Relaxed crystal structures

LiRh2SbO6 (P312), relaxed in PBE:
{"group": "P312", "cell": {"a": 5.375, "c": 5.18}, "sites": [["Sb", "1a", 0, 0, 0], ["Rh", "1c", "1/3", "2/3", 0], ["Rh", "1e", "2/3", "1/3", 0], ["Li", "1d", "1/3", "2/3", 0.5], ["O", "6l", 0.3361, 0.9971, 0.1977]]}
